Relaxed point defects in AgZn3InS5 (P1)

Each is one defect in a periodic cell, named by the atoms that it adds and removes. Nearby atoms may have rearranged, and its site needn't be the most stable one. Unless it was free, the lattice is the bulk crystal's, which may come from another functional.

Zn in place of one S atom (Ag8In8S39Zn25, charge -1, atomic moments summing to 0.6 μB), relaxed in r2SCAN:
80
Lattice="-6.4242 3.4016 9.8259 6.4424 3.406 9.8244 0.0142 13.5775 0.0135" pbc="T T T"
Zn -0.091 3.368 2.032
S -0.743 5.609 2.13
Zn -0.02 10.181 2.105
S -0.653 12.367 2.173
S -0.87 2.212 3.902
S 2.346 6.875 3.926
S -0.843 8.981 3.945
S 2.381 13.69 3.894
Zn 0.001 6.801 3.993
Zn 0.026 13.596 3.97
S 2.346 3.24 5.706
Zn 0.048 3.324 5.751
Zn 0.024 10.128 5.811
S 2.338 10.09 5.831
S -0.653 5.571 5.875
Ag -3.197 12.422 5.926
S -0.658 12.376 5.853
Ag 3.299 12.417 5.9
Ag -3.178 5.543 5.997
Ag 3.218 5.586 6.017
Zn 3.117 15.755 7.616
S -0.885 9.129 7.72
S -0.867 15.864 7.658
Zn -3.218 9.082 7.806
Zn 3.235 9.222 7.754
Zn -3.222 15.848 7.794
In 0.057 6.85 7.875
In 0.027 13.565 7.896
S -3.979 6.88 8.02
S 2.497 7.055 7.957
S 2.484 13.554 8.02
S -3.965 13.652 8.058
Zn 2.348 3.642 9.406
S -3.873 3.481 9.716
S -3.867 10.279 9.734
S 2.579 10.299 9.743
Ag -0.319 3.431 9.77
Ag -6.401 10.216 9.843
Ag 0.055 10.197 9.825
Zn -3.223 5.724 9.867
S 5.466 5.801 9.944
Zn 3.065 5.852 9.875
Zn -3.198 12.504 9.91
Ag 6.419 16.975 9.858
S -0.88 5.873 9.963
Zn 3.211 12.53 9.99
S -0.872 12.585 9.979
S 5.558 12.601 9.989
In 3.212 15.895 11.498
S -4.106 6.744 11.804
In -3.21 9.088 11.792
In 3.225 9.135 11.822
In -3.193 15.844 11.794
Zn -0.009 6.829 11.923
S 2.348 6.817 11.915
S -4.044 13.489 11.876
Zn 0.031 13.536 11.915
S -0.741 9.041 11.964
S 2.352 13.395 11.959
S -0.697 15.787 11.95
S -0.827 5.633 13.739
Zn -3.172 5.651 13.698
S 2.399 17.043 13.726
Zn 3.197 5.595 13.825
Zn 0.01 10.228 13.838
S 2.349 10.248 13.819
Zn -3.188 12.43 13.84
S -0.839 12.417 13.781
Zn 0.11 17.033 13.8
Zn 3.23 12.406 13.867
S 2.33 6.62 15.708
Zn 0.019 6.738 15.661
S -0.67 8.993 15.701
S 2.379 13.444 15.732
Zn 0.079 13.541 15.651
S -0.611 15.797 15.674
S -0.854 12.557 17.545
S -0.944 19.312 17.547
In -0.018 10.24 17.737
In 0.001 17.035 17.735

Zn in place of one S atom (Ag8In8S39Zn25, charge -3, atomic moments summing to 0.5 μB), relaxed in r2SCAN:
80
Lattice="-6.4242 3.4016 9.8259 6.4424 3.406 9.8244 0.0142 13.5775 0.0135" pbc="T T T"
Ag 0.187 6.641 0.515
Zn -0.004 3.221 2.053
Zn -0.048 10.164 2.059
S -0.727 12.388 2.138
S -0.858 5.456 2.286
S 2.363 6.801 3.841
S -0.833 8.972 3.899
S 2.374 13.622 3.926
S -0.82 2.186 3.999
Zn 0.089 6.795 4.03
Zn 0.038 13.584 3.998
Zn 0.127 3.348 5.84
Zn -0.018 10.106 5.815
S 2.427 3.248 5.895
S -0.6 5.588 5.916
Ag 3.295 5.7 5.945
S 2.268 10.003 5.863
Ag -3.222 12.448 5.928
S -0.675 12.375 5.86
Ag -3.143 5.669 5.984
Ag 3.267 12.316 5.967
Zn -3.358 9.157 7.743
S -0.965 9.155 7.716
S -0.816 15.942 7.736
Zn 3.313 15.794 7.77
Zn -3.153 16.083 7.751
Zn 3.211 9.338 7.919
In -0.044 13.603 7.908
S -3.859 13.914 7.926
In 0.018 6.879 7.956
S 2.43 13.625 8.012
S -3.764 6.89 8.084
S 2.492 7.006 8.064
S -4.674 10.889 8.747
S -3.846 3.547 9.72
S 2.615 3.476 9.653
Zn 3.31 5.735 9.833
Zn -3.36 12.543 9.75
Ag -0.246 10.113 9.947
S 2.301 10.359 9.852
Zn 3.16 12.505 9.897
S -1.011 12.567 9.943
Ag 0.115 16.981 9.858
S 5.601 5.652 9.99
Zn -3.168 5.786 10.002
S -0.812 5.771 10.017
S 5.465 12.574 10.01
In -3.242 9.231 11.233
In 3.253 15.885 11.742
S 2.401 6.68 11.835
In 3.12 9.072 11.779
S -4.092 13.487 11.823
S 2.296 13.562 11.814
In -3.228 15.85 11.754
S -4.103 6.663 11.928
Zn 0.016 6.792 11.937
Zn -0.113 13.504 11.9
S -0.75 15.755 11.919
S -0.66 8.937 12.103
Zn 3.263 12.397 13.675
Zn 0.012 17.038 13.74
S 2.359 17.103 13.672
S -0.835 5.613 13.761
Zn -3.206 5.651 13.801
Zn 3.274 5.665 13.81
S 2.36 10.278 13.763
S -0.868 12.34 13.763
Zn -0.003 10.1 13.939
Zn -3.254 12.322 13.868
Zn 0.133 13.538 15.535
S 2.447 13.46 15.48
S 2.373 6.725 15.623
S -0.64 15.774 15.554
Zn 0.033 6.696 15.702
S -0.597 8.924 15.838
S -0.797 19.059 17.532
Zn -0.858 12.908 17.683
In 0.178 16.679 17.707
In 0.096 10.509 17.801
Ag 0.068 20.281 19.545

Zn in place of one Ag atom (Ag7In8S40Zn25, charge +1), relaxed in r2SCAN:
80
Lattice="-6.4242 3.4016 9.8259 6.4424 3.406 9.8244 0.0142 13.5775 0.0135" pbc="T T T"
Zn -0.059 3.391 2.066
S -0.738 5.619 2.118
Zn -0.048 10.172 2.068
S -0.733 12.4 2.125
S -0.859 2.24 3.928
S -0.852 8.998 3.924
S 2.334 13.71 3.922
Zn -0.015 6.814 3.986
S 2.389 6.805 4.016
Zn -0.014 13.613 3.986
Zn 0.025 3.367 5.799
S -0.692 5.594 5.841
Zn 0.018 10.125 5.809
S 2.399 3.398 5.859
Ag -3.233 5.61 5.925
Zn 3.21 5.603 5.908
S 2.332 10.03 5.872
Ag -3.205 12.406 5.938
S -0.668 12.373 5.851
Ag 3.242 12.393 5.937
S -0.886 9.118 7.714
S -0.867 15.92 7.69
Zn -3.232 9.08 7.794
Zn 3.229 9.078 7.753
Zn -3.213 15.875 7.776
Zn 3.236 15.891 7.804
In -0.013 6.828 7.865
S 2.518 6.785 7.867
In 0.002 13.617 7.88
S -3.988 6.867 8.013
S -3.946 13.665 8.04
S 2.476 13.694 8.006
S -3.867 3.481 9.712
S 2.54 3.489 9.705
S -3.877 10.281 9.742
S 2.569 10.258 9.686
Ag -6.392 3.399 9.812
Ag 0.043 10.203 9.814
Ag 0.022 16.972 9.818
Zn -3.219 5.711 9.873
Zn 3.234 5.698 9.851
S -0.876 5.801 9.939
Zn -3.201 12.516 9.908
Zn 3.227 12.511 9.862
S 5.555 5.796 9.954
S -0.87 12.585 9.956
S 5.557 12.598 9.955
S -4.089 6.736 11.842
S 2.365 6.738 11.8
In -3.194 9.07 11.769
In 3.226 9.101 11.77
S 2.359 13.512 11.844
In -3.202 15.877 11.803
In 3.238 15.866 11.781
Zn -0.023 6.784 11.87
S -0.732 9.007 11.938
S -4.078 13.507 11.887
Zn -0.028 13.575 11.883
S -0.731 15.797 11.949
S -0.853 5.633 13.726
S 2.309 10.288 13.72
S 2.35 17.086 13.718
Zn -3.203 5.674 13.789
Zn 3.211 5.664 13.802
Zn -0.032 10.24 13.78
Zn -3.197 12.446 13.841
S -0.848 12.428 13.755
Zn 3.22 12.442 13.817
Zn 0.01 17.005 13.803
Zn 0.01 6.731 15.618
Zn 0.064 13.541 15.634
S 2.318 6.658 15.679
S -0.832 9.001 15.673
S 2.367 13.436 15.701
S -0.651 15.782 15.678
S -0.871 12.534 17.526
S -0.865 19.323 17.536
In -0.007 10.246 17.719
In 0.029 17.021 17.709
Ag 0.035 13.615 19.637

Zn in place of one In atom (Ag8In7S40Zn25, charge -1), relaxed in r2SCAN:
80
Lattice="-6.4242 3.4016 9.8259 6.4424 3.406 9.8244 0.0142 13.5775 0.0135" pbc="T T T"
Zn 0.017 3.414 2.049
S -0.765 5.617 2.11
Zn -0.041 10.17 2.066
S -0.738 12.401 2.122
S 2.369 6.843 3.786
S -0.859 2.245 3.902
Zn 0.068 6.815 3.946
S -0.85 9.006 3.922
S 2.343 13.698 3.888
Zn 0 13.63 3.974
Zn 0.029 3.346 5.802
S -0.659 5.6 5.831
Zn 0.043 10.116 5.811
S -0.652 12.381 5.845
S 2.339 3.241 5.862
Ag -3.2 5.609 5.914
Ag 3.203 5.64 5.858
S 2.355 10.018 5.854
Ag 3.232 12.393 5.918
Ag -3.197 12.395 5.952
S -0.881 9.131 7.707
S -0.882 15.91 7.71
Zn 3.211 9.08 7.778
Zn -3.223 15.875 7.805
Zn 3.23 15.87 7.774
In 0.001 6.836 7.876
Zn -3.234 9.111 7.86
In 0.01 13.616 7.889
S -3.95 6.872 8.013
S 2.478 6.865 8.015
S 2.484 13.663 8.028
S -3.946 13.657 8.056
S -3.863 3.523 9.716
S 2.566 3.487 9.703
S 2.545 10.283 9.708
Ag -6.394 3.417 9.809
Ag 0.031 3.413 9.806
Ag -6.327 10.192 9.823
S -3.822 10.218 9.816
Zn 3.221 5.728 9.895
Zn -3.219 5.786 9.934
S -0.872 5.796 9.947
Ag 0.007 10.158 9.873
Zn -3.217 12.433 9.909
Zn 3.222 12.508 9.898
S 5.557 5.812 9.959
S -0.867 12.588 9.956
S 5.558 12.581 9.958
S 2.33 6.743 11.849
S -4.051 6.847 11.85
Zn -3.2 9.095 11.782
In 3.222 9.09 11.77
In -3.208 15.87 11.774
In 3.234 15.873 11.777
Zn -0.085 6.852 11.876
S -4.08 13.524 11.858
S 2.354 13.526 11.867
Zn -0.045 13.574 11.896
S -0.732 15.805 11.949
S -0.855 9.013 11.951
S -0.861 5.638 13.735
S 2.317 10.294 13.708
S 2.349 17.078 13.725
Zn -3.238 5.71 13.752
Zn 3.22 5.662 13.799
Zn -0.043 10.191 13.754
Zn -3.217 12.373 13.806
S -0.841 12.417 13.755
Zn 3.229 12.437 13.838
Zn -0.004 17.031 13.803
Zn 0.026 6.744 15.623
Zn 0.05 13.519 15.639
S 2.344 6.637 15.689
S -0.665 8.991 15.681
S 2.362 13.428 15.72
S -0.647 15.782 15.678
S -0.874 12.533 17.545
S -0.858 19.307 17.543
In 0.024 10.236 17.704
In 0.029 17.012 17.715

In in place of one S atom (Ag8In9S39Zn24, charge +1), loosely relaxed in r2SCAN:
80
Lattice="-6.4242 3.4016 9.8259 6.4424 3.406 9.8244 0.0142 13.5775 0.0135" pbc="T T T"
Ag -0.013 13.511 0.079
Zn -0.079 3.372 2.05
S -0.753 5.593 2.123
Zn -0.032 10.172 2.125
S -0.73 12.354 2.186
S -0.866 2.199 3.899
S 2.346 6.901 3.935
S 2.361 13.703 3.923
Zn 0.007 6.807 3.973
S -0.836 8.983 3.97
Zn 0.01 13.586 3.971
S 2.357 3.244 5.736
Zn 0.029 3.316 5.747
Zn 0.066 10.125 5.824
S 2.38 10.195 5.846
S -0.626 5.561 5.855
Ag -3.192 12.39 5.944
S -0.658 12.368 5.853
Ag -3.151 5.561 5.991
Ag 3.258 5.595 5.957
Ag 3.221 12.617 6.075
Zn 3.435 15.367 7.079
S -0.887 9.15 7.72
Zn 3.244 9.26 7.742
S -0.865 15.878 7.664
Zn -3.223 9.094 7.816
Zn -3.239 15.865 7.789
In -0.004 6.869 7.852
S 2.472 7.067 7.881
In -0.064 13.546 7.902
S -3.958 6.873 8.018
S -3.917 13.654 8.062
S 2.397 13.736 8.233
In 2.216 3.636 9.247
S -3.885 3.475 9.735
S -3.872 10.287 9.736
S 2.574 10.296 9.744
Zn 3.276 6.235 9.809
Ag 0.051 10.197 9.825
Ag -0.548 16.958 9.844
Zn -3.238 5.723 9.873
S 5.508 5.768 9.923
S -0.878 5.854 9.95
Ag -6.39 10.201 9.85
Zn -3.197 12.502 9.938
S -0.873 12.576 10.004
S 5.582 12.59 10.001
Zn 3.265 12.489 10.05
In 3.165 15.846 11.6
S -4.108 6.773 11.797
In -3.2 9.128 11.796
In 3.22 9.135 11.833
In -3.223 15.827 11.832
S 2.349 6.743 11.854
Zn -0.041 6.818 11.904
S -4.068 13.49 11.892
Zn 0.025 13.523 11.934
S -0.732 9.028 11.954
S 2.362 13.413 11.977
S -0.727 15.762 12.002
Zn -3.191 5.672 13.648
S -0.838 5.622 13.732
S 2.369 17.014 13.741
Zn 3.216 5.548 13.832
Zn 0.003 10.222 13.824
S 2.343 10.25 13.813
S -0.837 12.41 13.796
Zn 0.069 17.014 13.84
Zn 3.244 12.412 13.896
Zn -3.184 12.461 13.866
Zn 0.068 6.732 15.617
S 2.364 6.627 15.679
S -0.652 8.966 15.687
S 2.359 13.437 15.743
Zn 0.061 13.538 15.665
S -0.674 15.794 15.712
S -0.873 19.281 17.529
S -0.858 12.545 17.563
In 0.02 10.247 17.685
In 0.072 16.971 17.755

In in place of one S atom (Ag8In9S39Zn24, charge +3), loosely relaxed in r2SCAN:
80
Lattice="-6.4242 3.4016 9.8259 6.4424 3.406 9.8244 0.0142 13.5775 0.0135" pbc="T T T"
Ag 0.232 7.049 0.389
Zn -0.009 10.229 2.042
S -0.694 12.445 2.034
Zn -0.001 3.398 2.113
S -0.751 5.614 2.12
S -0.859 2.212 3.906
S 2.349 6.905 3.891
S -0.824 9.033 3.865
Zn 0.016 13.606 3.945
Zn 0.011 6.844 3.966
S 2.359 13.636 3.955
Zn 0.035 3.306 5.782
S -0.7 5.542 5.754
Zn -0.032 10.17 5.75
S -0.658 12.399 5.833
S 2.336 3.243 5.862
Ag -3.217 5.567 5.911
Ag 3.182 5.603 5.9
S 2.326 10.057 5.901
Ag -3.171 12.461 5.945
Ag 3.297 12.373 6.018
S -0.866 9.045 7.655
S -0.875 15.939 7.71
In -0.137 6.655 7.841
Zn -3.23 9.08 7.802
Zn -3.194 15.896 7.793
Zn 3.214 15.902 7.783
Zn 2.206 9.011 7.9
In 4.987 10.236 7.902
In -0.005 13.648 7.87
S 2.362 6.788 8.009
S 2.476 13.691 8.018
S -3.879 6.833 8.062
S -3.894 13.676 8.057
S -3.905 3.502 9.714
S 2.556 3.493 9.704
Ag 0.039 10.143 9.733
S -3.808 10.273 9.719
S 2.641 10.331 9.745
Ag 0.057 16.946 9.824
Zn 3.112 5.717 9.921
Zn -3.145 12.518 9.916
S -0.819 12.547 9.947
Zn 3.16 12.663 9.934
S 5.526 12.653 9.878
Zn -3.152 5.689 9.967
S -0.854 5.762 10.003
S 5.451 5.993 9.975
In -3.167 9.067 11.801
In 3.226 9.059 11.843
In -3.212 15.886 11.791
In 3.273 15.923 11.782
S -4.075 6.736 11.869
S 2.335 6.746 11.879
Zn -0.041 6.845 11.887
S -0.701 9.07 11.938
S -4.06 13.518 11.863
Zn -0.029 13.569 11.862
S 2.365 13.568 11.908
S -0.742 15.774 11.933
S -0.883 5.637 13.691
S 2.367 10.321 13.746
Zn 0.032 17.082 13.678
S 2.356 17.094 13.728
Zn -3.236 5.628 13.827
Zn 3.236 5.663 13.837
Zn 0.054 10.259 13.799
Zn -3.217 12.446 13.824
S -0.841 12.444 13.794
Zn 3.288 12.446 13.801
Zn 0.287 13.806 15.24
Zn 0.016 6.706 15.534
S -0.71 8.981 15.625
S 2.316 6.636 15.7
S 2.442 13.461 15.696
S -0.616 15.884 15.672
S -0.868 19.405 17.524
In 0.121 17.18 17.708
In 0.289 9.455 17.761
Ag 0.015 7.045 19.567

In in place of one S atom (Ag8In9S39Zn24, charge -1), loosely relaxed in r2SCAN:
80
Lattice="-6.4242 3.4016 9.8259 6.4424 3.406 9.8244 0.0142 13.5775 0.0135" pbc="T T T"
Zn -0.051 3.375 2.037
S -0.703 5.621 2.143
Zn 0 10.178 2.099
S -0.605 12.379 2.17
S -0.849 2.222 3.901
S 2.39 6.846 3.948
S -0.818 8.984 3.94
S 2.397 13.694 3.874
Zn 0.048 6.809 4.005
Zn 0.049 13.611 3.984
S 2.38 3.21 5.661
Zn 0.092 3.327 5.745
S 2.364 10.049 5.818
Zn 0.058 10.123 5.804
Ag 3.364 12.345 5.788
S -0.639 12.361 5.839
S -0.613 5.576 5.885
Ag -3.136 5.563 5.972
Ag -3.161 12.416 5.991
Ag 3.219 5.561 6.08
Zn 3.03 15.598 7.567
S -0.882 15.824 7.606
S -0.843 9.135 7.721
Zn -3.172 9.075 7.8
Zn 3.255 9.233 7.766
Zn -3.233 15.836 7.782
In 0.112 6.864 7.878
S 2.497 13.378 7.934
In 0.05 13.542 7.888
S -3.956 6.885 7.999
S 2.545 7.068 8.019
S -3.963 13.652 8.082
In 2.294 3.628 9.346
Ag -0.542 3.405 9.743
S -3.863 3.477 9.712
S -3.843 10.269 9.725
Zn -3.203 5.728 9.839
Ag -6.38 10.219 9.842
Ag 0.091 10.204 9.827
S 2.609 10.313 9.765
Ag 6.404 16.97 9.805
Zn -3.173 12.488 9.912
S 5.503 5.819 9.955
S -0.854 5.881 9.96
Zn 3.08 5.895 10.031
S -0.847 12.592 9.986
Zn 3.236 12.552 9.981
S 5.581 12.603 9.986
In 3.291 15.969 11.629
S -4.075 6.748 11.771
In -3.187 9.092 11.789
In -3.188 15.827 11.792
Zn 0.014 6.848 11.921
In 3.27 9.191 11.851
S -4.025 13.471 11.878
S 2.401 13.463 11.946
Zn 0.074 13.556 11.908
S 2.368 6.897 12.012
S -0.721 9.055 11.964
S -0.685 15.795 11.954
S -0.803 5.633 13.722
Zn -3.147 5.654 13.65
Zn 0.034 10.23 13.846
S 2.372 10.306 13.833
Zn -3.153 12.4 13.833
S -0.803 12.425 13.769
Zn 0.131 17.038 13.802
S 2.425 17.062 13.806
Zn 3.225 5.62 13.863
Zn 3.253 12.454 13.863
Zn 0.107 13.544 15.647
Zn 0.018 6.736 15.666
S 2.33 6.652 15.726
S -0.659 8.997 15.705
S 2.405 13.456 15.743
S -0.572 15.796 15.669
S -0.832 12.573 17.541
S -0.979 19.288 17.52
In 0.001 10.253 17.739
In 0.008 17.043 17.732

In in place of one S atom (Ag8In9S39Zn24, charge -3), loosely relaxed in r2SCAN:
80
Lattice="-6.4242 3.4016 9.8259 6.4424 3.406 9.8244 0.0142 13.5775 0.0135" pbc="T T T"
Zn -0.092 3.369 2.028
S -0.739 5.624 2.133
Zn -0.037 10.159 2.098
S -0.647 12.355 2.184
S -0.883 2.223 3.902
S 2.362 6.819 3.945
S 2.335 13.715 3.891
Zn 0.02 6.8 3.999
S -0.85 8.976 3.958
Zn 0.004 13.599 3.984
S 2.363 3.212 5.667
Zn 0.078 3.302 5.763
S 2.342 10.033 5.806
Zn 0.036 10.14 5.806
Ag 3.318 12.352 5.765
S -0.623 5.568 5.874
S -0.648 12.375 5.873
Ag -3.144 5.578 5.989
Ag -3.165 12.399 6.025
Ag 3.201 5.563 6.09
Zn 3.146 15.664 7.627
S -0.913 15.88 7.646
S -0.857 9.128 7.705
Zn -3.183 9.081 7.789
Zn 3.227 9.213 7.759
Zn -3.246 15.865 7.79
In 0.075 6.826 7.903
S 2.503 13.408 7.921
In 0.052 13.623 7.907
S -3.971 6.903 7.988
S 2.51 7.055 8.042
S -3.926 13.657 8.098
In 2.273 3.603 9.349
S -3.901 3.485 9.71
S -3.863 10.266 9.711
Ag -0.333 3.498 9.794
Zn -3.277 5.725 9.835
Ag -6.4 10.22 9.829
Ag 0.057 10.201 9.815
S 2.583 10.31 9.75
Ag 6.39 16.955 9.828
Zn -3.172 12.48 9.925
Zn 3.057 5.835 10.041
S 5.48 5.807 9.958
S -0.964 5.952 9.974
S -0.848 12.591 9.987
Zn 3.219 12.559 9.956
S 5.559 12.598 9.976
In 3.203 16.012 11.616
S -4.127 6.745 11.769
In -3.207 9.071 11.773
In 3.23 9.193 11.847
In -3.213 15.805 11.817
Zn -0.027 6.844 11.913
S -4.086 13.404 11.874
S 2.372 13.443 11.936
Zn 0.046 13.585 11.909
S -0.701 15.808 11.923
S 2.329 6.898 11.995
S -0.737 9.065 11.963
S -0.837 5.624 13.71
Zn -3.188 5.657 13.653
Zn 0.004 10.23 13.846
S 2.344 10.304 13.842
Zn -3.194 12.378 13.811
S -0.839 12.419 13.76
Zn 3.231 12.45 13.846
Zn 0.104 17.021 13.768
Zn 3.198 5.625 13.85
S 2.398 17.07 13.862
Zn 0.03 6.722 15.633
Zn 0.072 13.53 15.636
S -0.608 15.766 15.63
S 2.337 6.671 15.71
S -0.681 8.983 15.685
S 2.377 13.451 15.729
S -0.865 12.57 17.531
S -0.887 19.255 17.492
In -0.022 10.231 17.741
In 0.045 16.999 17.697

In in place of one S atom (Ag8In9S39Zn24, charge +2, atomic moments summing to 0.6 μB), relaxed in r2SCAN:
80
Lattice="-6.4242 3.4016 9.8259 6.4424 3.406 9.8244 0.0142 13.5775 0.0135" pbc="T T T"
Ag 0.003 13.524 0.029
Zn -0.06 3.39 2.067
S -0.746 5.606 2.132
Zn -0.043 10.164 2.094
S -0.739 12.38 2.141
S -0.853 2.207 3.907
S 2.348 6.897 3.949
S 2.356 13.706 3.936
Zn 0.01 6.824 3.976
S -0.843 9.003 3.951
Zn 0.009 13.602 3.967
S 2.351 3.222 5.798
Zn 0.011 3.326 5.761
Zn 0.057 10.118 5.814
S -0.674 12.36 5.82
S -0.627 5.572 5.857
Ag 3.279 5.582 5.938
S 2.369 10.125 5.882
Ag -3.211 12.409 5.916
Ag -3.159 5.597 5.965
Ag 3.216 12.535 6.055
Zn 3.494 15.258 7.001
S -0.889 9.161 7.721
S -0.865 15.869 7.673
Zn -3.228 9.102 7.81
Zn 3.238 9.156 7.763
Zn -3.243 15.873 7.807
In -0.035 6.878 7.864
In -0.09 13.521 7.881
S -3.94 6.878 8.025
S 2.463 6.91 7.971
S -3.901 13.653 8.049
S 2.382 13.714 8.21
In 2.141 3.433 9.074
S -3.883 3.487 9.741
S -3.878 10.29 9.735
S 2.57 10.261 9.742
Ag -6.395 10.18 9.837
Ag 0.049 10.197 9.831
Ag -0.544 16.969 9.845
Zn -3.234 5.736 9.888
S 5.543 5.776 9.94
Zn 3.36 6.335 9.945
Zn -3.2 12.5 9.937
S -0.87 5.849 9.964
Zn 3.268 12.459 9.997
S -0.874 12.577 10.002
S 5.58 12.58 9.982
In 3.214 15.859 11.729
S -4.104 6.78 11.816
In -3.199 9.139 11.798
In -3.23 15.835 11.833
Zn -0.05 6.834 11.912
S 2.347 6.785 11.923
In 3.232 9.176 11.865
S -4.082 13.501 11.89
Zn 0.013 13.534 11.925
S 2.374 13.472 11.917
S -0.733 9.039 11.958
S -0.729 15.771 12.001
S -0.841 5.64 13.744
Zn -3.191 5.683 13.663
S 2.348 17.072 13.715
Zn -0.008 10.238 13.824
S 2.335 10.315 13.81
S -0.845 12.422 13.779
Zn 0.022 17.027 13.843
Zn 3.245 5.611 13.853
Zn -3.193 12.458 13.862
Zn 3.246 12.461 13.887
Zn 0.083 6.745 15.624
S 2.376 6.651 15.7
S -0.641 8.972 15.688
Zn 0.043 13.531 15.652
S 2.346 13.459 15.737
S -0.677 15.793 15.708
S -0.866 19.26 17.515
S -0.866 12.528 17.554
In 0.045 10.247 17.684
In 0.095 16.959 17.748

In in place of one S atom (Ag8In9S39Zn24, charge -2, atomic moments summing to 0.5 μB), relaxed in r2SCAN:
80
Lattice="-6.4242 3.4016 9.8259 6.4424 3.406 9.8244 0.0142 13.5775 0.0135" pbc="T T T"
Zn -0.058 3.376 2.041
S -0.709 5.626 2.143
Zn -0.01 10.172 2.097
S -0.614 12.369 2.17
S -0.86 2.224 3.902
S 2.391 6.84 3.943
S -0.825 8.982 3.947
S 2.374 13.706 3.878
Zn 0.048 6.807 4.007
Zn 0.03 13.608 3.976
S 2.379 3.209 5.67
Zn 0.091 3.308 5.761
S 2.369 10.049 5.811
Zn 0.064 10.13 5.805
Ag 3.348 12.363 5.784
S -0.603 5.57 5.883
S -0.63 12.367 5.853
Ag -3.126 5.567 5.978
Ag -3.154 12.413 5.997
Ag 3.215 5.558 6.089
Zn 3.117 15.662 7.624
S -0.917 15.836 7.612
S -0.838 9.125 7.711
Zn -3.167 9.074 7.799
Zn 3.247 9.226 7.765
Zn -3.246 15.841 7.78
In 0.109 6.835 7.902
S 2.513 13.416 7.931
In 0.062 13.591 7.893
S -3.949 6.888 7.996
S 2.543 7.062 8.033
S -3.941 13.644 8.088
In 2.239 3.623 9.349
S -3.866 3.477 9.715
S -3.839 10.267 9.726
Ag -0.417 3.419 9.769
Zn -3.227 5.729 9.847
Ag -6.377 10.22 9.839
Ag 0.083 10.2 9.823
S 2.607 10.313 9.762
Ag 6.419 16.969 9.815
Zn -3.156 12.486 9.918
Zn 3.117 5.834 10.021
S 5.534 5.825 9.953
S -0.908 5.911 9.966
S -0.834 12.593 9.983
Zn 3.23 12.56 9.967
S 5.577 12.6 9.981
In 3.25 16.008 11.592
S -4.09 6.752 11.776
In -3.179 9.08 11.786
In -3.206 15.822 11.804
Zn 0.01 6.837 11.907
In 3.258 9.182 11.851
S -4.039 13.451 11.874
S 2.394 13.455 11.941
Zn 0.068 13.577 11.906
S 2.366 6.885 11.984
S -0.714 9.055 11.968
S -0.729 15.789 11.967
S -0.812 5.634 13.715
Zn -3.158 5.66 13.66
S 2.37 10.305 13.839
Zn -3.154 12.396 13.823
S -0.805 12.419 13.762
Zn 0.117 17.031 13.788
S 2.411 17.064 13.826
Zn 3.214 5.62 13.851
Zn 0.032 10.227 13.851
Zn 3.247 12.455 13.855
Zn 0.034 6.731 15.648
Zn 0.098 13.539 15.64
S 2.342 6.663 15.714
S -0.662 8.993 15.701
S 2.4 13.454 15.743
S -0.583 15.782 15.656
S -0.839 12.574 17.536
S -0.903 19.271 17.506
In 0.007 10.25 17.736
In 0.034 17.023 17.716

In in place of one Ag atom (Ag7In9S40Zn24, charge +2), relaxed in r2SCAN:
80
Lattice="-6.4242 3.4016 9.8259 6.4424 3.406 9.8244 0.0142 13.5775 0.0135" pbc="T T T"
Zn -0.065 3.387 2.076
S -0.736 5.614 2.108
Zn -0.052 10.176 2.064
S -0.735 12.398 2.123
S -0.871 2.221 3.919
S 2.355 6.869 3.896
S -0.865 9.017 3.925
S 2.332 13.691 3.919
Zn -0.091 6.836 3.966
Zn -0.013 13.596 3.984
Zn -0.052 3.329 5.799
S -0.648 5.589 5.84
Zn 0.016 10.135 5.804
S -0.67 12.372 5.85
S 2.362 3.276 5.867
Ag -3.205 5.613 5.928
In 3.185 5.618 5.908
S 2.328 10.019 5.863
Ag -3.201 12.409 5.939
Ag 3.239 12.38 5.931
S -0.887 9.144 7.717
S -0.878 15.911 7.71
Zn -3.226 9.095 7.782
Zn 3.246 9.157 7.764
Zn -3.223 15.869 7.784
In -0.094 6.844 7.885
In -0.007 13.606 7.881
Zn 3.256 15.831 7.869
S 2.474 6.848 7.982
S -3.961 6.872 8.016
S -3.948 13.665 8.035
S 2.468 13.665 8.005
S -3.874 3.477 9.711
S 2.535 3.478 9.715
S -3.892 10.292 9.718
S 2.556 10.264 9.698
Ag 0.037 10.213 9.822
Ag -6.373 16.961 9.834
Ag 0.023 16.967 9.823
Zn -3.224 5.694 9.876
Zn 3.252 5.663 9.926
Zn -3.193 12.522 9.895
Zn 3.225 12.512 9.874
S -0.881 5.791 9.954
S 5.567 5.787 9.96
S -0.87 12.587 9.96
S 5.552 12.601 9.957
In -3.171 9.043 11.686
S -4.095 6.733 11.838
S 2.357 6.745 11.812
In 3.23 9.099 11.768
S 2.359 13.516 11.842
In -3.197 15.878 11.792
In 3.239 15.863 11.798
Zn -0.021 6.779 11.874
S -0.724 9.002 11.941
S -4.084 13.516 11.864
Zn -0.018 13.589 11.87
S -0.731 15.8 11.947
Zn -3.186 5.629 13.738
S -0.851 5.623 13.725
Zn 0.007 10.281 13.731
S 2.329 10.284 13.726
S -0.836 12.443 13.748
S 2.347 17.087 13.724
Zn 3.203 5.66 13.805
Zn -3.167 12.53 13.811
Zn 3.212 12.45 13.81
Zn 0.013 16.991 13.803
Zn 0.038 6.657 15.624
Zn 0.081 13.567 15.62
S 2.334 6.668 15.682
S -0.724 9.004 15.682
S 2.373 13.442 15.695
S -0.66 15.787 15.679
S -0.865 12.552 17.511
S -0.86 19.314 17.547
In 0.031 17.007 17.712
In 0.029 10.293 17.775
Ag 0.023 13.626 19.636
